Relaxed structures: P63/mmc C(0001) on R-3m Bi2Se3(0001)

3 cells of C(0001) on 1 of Bi2Se3(0001), with [01-10] along [1-210]; the film is strained by −2.5% and −2.5% in the plane and −0.3% along its normal. The learned potential PET-MAD placed the film on the substrate, for up to three pairs of terminations. DFT then relaxed up to 6 Å on each side of the interface, with the rest of the substrate held and the rest of the film rigid, and the same atoms of each slab alone.

The strained slab of P63/mmc C(0001) alone (C24), relaxed in r2SCAN+rVV10:
24
Lattice="4.1476 0 0 -2.0738 3.5919 0 0 0 24" pbc="T T F"
C 0.676 1.118 6.8
C 3.442 1.119 6.8
C 1.368 2.316 6.8
C 2.75 2.315 6.8
C -0.706 3.513 6.8
C 0.676 3.513 6.8
C 0.71 1.135 10.269
C 2.092 1.135 10.269
C 0.019 2.332 10.269
C 2.784 2.333 10.269
C 0.71 3.53 10.269
C 2.093 3.529 10.269
C -0.64 1.145 13.734
C 2.125 1.145 13.734
C 0.051 2.342 13.734
C 1.433 2.342 13.734
C -2.023 3.539 13.734
C -0.64 3.539 13.734
C 0.716 1.141 17.258
C 3.482 1.141 17.258
C 1.408 2.338 17.258
C 2.79 2.338 17.258
C -0.666 3.535 17.258
C 0.716 3.535 17.258
